Relaxed structures: I-4 ZnAl2Se4(100) on F-43m GaAs(100)

1 cell of ZnAl2Se4(100) on 4 of GaAs(100), with [010] along [001]; the film is strained by +4.1% and +1.9% in the plane and −3.1% along its normal. The learned potential PET-MAD placed the film on the substrate, for up to three pairs of terminations. DFT then relaxed up to 6 Å on each side of the interface, with the rest of the substrate held and the rest of the film rigid, and the same atoms of each slab alone.

The interface (14 Al, 32 As, 32 Ga, 28 Se and 7 Zn atoms), relaxed in r2SCAN+rVV10:
113
Lattice="3.9949 3.9949 0 -7.9899 7.9899 0 0 0 56" pbc="T T F"
As 0.002 5.972 6.843
As -3.993 9.967 6.843
Ga -1.498 5.989 8.628
Ga 1.494 5.989 8.634
Ga -5.493 9.984 8.628
Ga -2.501 9.984 8.634
As -1.999 3.994 9.954
As 1.998 3.991 9.955
As -5.993 7.989 9.954
As -1.997 7.986 9.955
Ga 0 0.022 11.387
Ga -3.995 4.017 11.387
Ga -0.001 3.974 11.386
Ga -3.996 7.969 11.386
As 0 1.997 12.802
As -3.995 5.992 12.802
As 0 5.992 12.802
As -3.995 9.987 12.802
Ga -1.998 1.998 14.214
Ga 1.997 1.998 14.214
Ga -5.992 5.992 14.214
Ga -1.998 5.992 14.214
As -1.998 3.995 15.627
As 1.997 3.995 15.627
As -5.992 7.99 15.627
As -1.998 7.99 15.627
Ga 0 0 17.039
Ga -3.995 3.995 17.039
Ga 0 3.995 17.039
Ga -3.995 7.99 17.039
As 0 1.997 18.452
As -3.995 5.992 18.452
As 0 5.992 18.452
As -3.995 9.987 18.452
Ga -1.998 1.998 19.864
Ga 1.998 1.997 19.864
Ga -5.992 5.992 19.864
Ga -1.998 5.992 19.864
As -1.998 3.995 21.277
As 1.997 3.995 21.277
As -5.992 7.99 21.277
As -1.998 7.99 21.277
Ga 0 0 22.689
Ga -3.995 3.995 22.689
Ga 0 3.995 22.689
Ga -3.995 7.99 22.689
As 0.063 2.018 24.144
As -4.078 5.989 24.092
As 0.015 5.994 24.075
As -4.008 9.97 24.099
Ga -2.039 6.011 25.387
Ga 2.015 5.949 25.492
Ga -5.907 9.972 25.622
Ga -2.078 9.968 25.569
As -1.857 4.054 26.826
As -2.019 7.888 26.93
As 2.171 4.055 26.977
As -6.04 7.95 27.058
Ga -4.005 6.99 28
Ga 0.134 4.409 28.255
Ga -0.19 6.892 28.296
Ga 0.03 0.626 28.533
As -3.005 4.925 28.862
As -0.315 2.649 29.884
Se -4.217 10.706 30.134
Se -4.379 7.398 30.444
Al 1.615 2.759 31.338
Al -6.37 6.969 31.609
Zn -2.696 6.903 31.995
Se 1.597 4.868 32.651
Se -2.275 4.708 32.804
Se -6.3 8.93 32.98
Se -2.213 8.986 33.031
Zn -0.432 0.917 34.162
Al -0.254 4.824 34.16
Al -4.194 4.813 34.283
Se -4.304 6.902 35.47
Se -4.299 10.8 35.505
Se -0.36 2.927 35.632
Se -0.207 6.796 35.574
Al 1.714 2.86 36.872
Al -6.291 6.868 36.866
Zn -2.31 6.882 36.881
Se 1.664 4.905 38.142
Se -2.294 4.785 38.191
Se -6.225 8.861 38.232
Se -2.328 8.914 38.291
Zn -0.312 0.889 39.565
Al -4.278 4.858 39.556
Al -0.298 4.871 39.551
Se -4.328 6.902 40.826
Se -0.233 6.863 40.916
Se -4.291 10.778 40.875
Se -0.331 2.921 40.975
Al 1.714 2.86 42.241
Al -6.291 6.868 42.235
Zn -2.31 6.882 42.249
Se 1.664 4.905 43.51
Se -2.294 4.785 43.559
Se -6.225 8.861 43.601
Se -2.316 8.9 43.651
Zn -0.342 0.916 44.916
Al -4.258 4.845 44.931
Al -0.299 4.893 44.925
Se -4.404 6.865 46.181
Se -4.196 10.837 46.21
Se -0.237 6.86 46.324
Se -0.326 2.94 46.385
Al 1.788 2.265 47.248
Zn -2.403 7.484 47.351
Al -6.265 6.8 47.813
Se -6.325 8.841 49.022
Se -2.248 8.917 49.148

The strained slab of I-4 ZnAl2Se4(100) alone (14 Al, 28 Se and 7 Zn atoms), relaxed in r2SCAN+rVV10:
49
Lattice="3.9949 3.9949 0 -7.9899 7.9899 0 0 0 33.6" pbc="T T F"
Se -4.352 6.816 7.223
Se -4.268 10.883 7.341
Al -6.228 6.846 8.562
Zn -2.917 6.975 9.014
Al 2.308 2.782 9.116
Se -2.295 4.798 10.021
Se 1.625 4.9 9.968
Se -6.282 8.78 10.161
Se -2.291 8.97 10.188
Al -4.263 4.812 11.431
Al -0.331 4.864 11.414
Zn -0.358 0.953 11.457
Se -4.318 6.878 12.694
Se -4.298 10.807 12.735
Se -0.21 6.832 12.801
Se -0.352 2.941 12.867
Al 1.717 2.858 14.102
Al -6.288 6.866 14.096
Zn -2.307 6.879 14.11
Se -2.291 4.783 15.42
Se 1.667 4.902 15.371
Se -6.223 8.858 15.462
Se -2.326 8.911 15.521
Zn -0.31 0.887 16.794
Al -4.276 4.856 16.786
Al -0.295 4.868 16.78
Se -4.326 6.9 18.056
Se -0.23 6.861 18.146
Se -4.288 10.775 18.105
Se -0.328 2.919 18.205
Al 1.717 2.858 19.47
Al -6.288 6.866 19.464
Zn -2.307 6.879 19.479
Se 1.667 4.902 20.74
Se -2.291 4.783 20.789
Se -6.223 8.858 20.83
Se -2.314 8.898 20.881
Zn -0.34 0.914 22.145
Al -4.255 4.843 22.161
Al -0.296 4.89 22.154
Se -4.402 6.863 23.411
Se -4.193 10.834 23.44
Se -0.324 2.938 23.614
Se -0.234 6.858 23.553
Al 1.791 2.263 24.478
Zn -2.4 7.482 24.58
Al -6.263 6.797 25.042
Se -6.323 8.839 26.251
Se -2.245 8.914 26.377

The interface (14 Al, 32 As, 32 Ga, 28 Se and 7 Zn atoms), relaxed in r2SCAN+rVV10:
113
Lattice="3.9949 3.9949 0 -7.9899 7.9899 0 0 0 56" pbc="T T F"
Ga 0.001 -0.001 7.313
Ga -3.994 3.994 7.313
As -0.006 2.286 7.408
As -0.003 5.702 7.408
As -4.001 6.281 7.408
As -3.998 9.697 7.408
Ga 1.994 1.995 8.915
Ga -2.001 5.99 8.915
Ga 1.993 5.991 8.915
Ga -2.002 9.986 8.915
As -2 3.992 10.363
As 1.999 3.991 10.362
As -5.995 7.987 10.363
As -1.996 7.986 10.362
Ga 0 0 11.771
Ga -3.995 3.995 11.771
Ga 0 3.995 11.771
Ga -3.995 7.99 11.771
As 0 1.997 13.183
As -3.995 5.992 13.183
As 0 5.992 13.183
As -3.995 9.987 13.183
Ga -1.998 1.998 14.595
Ga 1.997 1.998 14.595
Ga -5.992 5.992 14.595
Ga -1.998 5.992 14.595
As -1.998 3.995 16.008
As 1.997 3.995 16.008
As -5.992 7.99 16.008
As -1.998 7.99 16.008
Ga 0 0 17.42
Ga -3.995 3.995 17.42
Ga 0 3.995 17.42
Ga -3.995 7.99 17.42
As 0 1.997 18.833
As -3.995 5.992 18.833
As 0 5.992 18.833
As -3.995 9.987 18.833
Ga -1.998 1.998 20.245
Ga 1.998 1.997 20.245
Ga -5.992 5.992 20.245
Ga -1.998 5.992 20.245
As -1.998 3.995 21.658
As 1.997 3.995 21.658
As -5.992 7.99 21.658
As -1.998 7.99 21.658
Ga -3.983 4.062 23.041
Ga -4.003 11.915 23.046
Ga 0 4.013 23.092
Ga -4.001 7.977 23.101
As -0.046 1.925 24.423
As 0.037 6.098 24.442
As -3.948 5.982 24.545
As -4.02 9.969 24.525
Ga -1.992 1.991 25.912
Ga -1.894 6.156 25.93
Ga -6.094 9.847 25.878
Ga -1.986 9.956 25.933
As 1.305 3.954 27.169
As -1.23 4.076 27.174
As -6.314 7.895 27.377
As -1.759 8.02 27.521
Ga -4.069 8.197 27.963
Ga 0.018 4.233 29.318
Se -0.31 1.707 29.789
Se -4.387 9.97 29.751
Al 1.59 5.339 31.014
Al -6.324 9.603 31.106
Zn -2.781 9.577 31.413
Se -2.454 3.505 32.205
Se -2.319 7.391 32.303
Se -6.254 7.62 32.521
Se 1.783 3.508 32.607
Zn -0.417 3.519 33.671
Al -0.321 7.486 33.699
Al -4.247 7.444 33.779
Se -0.34 1.438 35.04
Se -4.34 9.517 35
Se -4.24 5.452 35.106
Se -0.39 5.552 35.132
Al 1.675 5.49 36.399
Al -6.329 9.498 36.393
Zn -2.348 9.512 36.407
Se -2.37 3.54 37.669
Se -2.332 7.415 37.717
Se 1.726 3.501 37.759
Se -6.362 7.549 37.818
Zn -0.351 3.519 39.091
Al -4.317 7.488 39.083
Al -0.337 7.501 39.077
Se -0.335 1.423 40.402
Se -4.266 5.498 40.443
Se -4.367 9.532 40.353
Se -0.369 5.551 40.502
Al 1.675 5.49 41.767
Al -6.329 9.498 41.761
Zn -2.348 9.512 41.776
Se -2.37 3.54 43.037
Se 1.726 3.501 43.127
Se -2.332 7.415 43.086
Se -6.35 7.535 43.178
Zn -0.381 3.546 44.442
Al -4.296 7.475 44.458
Al -0.337 7.523 44.451
Se -0.24 1.482 45.737
Se -4.443 9.495 45.708
Se -4.271 5.495 45.85
Se -0.365 5.57 45.911
Al 1.75 4.895 46.775
Zn -2.442 10.114 46.877
Al -6.304 9.43 47.34
Se 1.626 3.481 48.548
Se -6.282 7.552 48.675
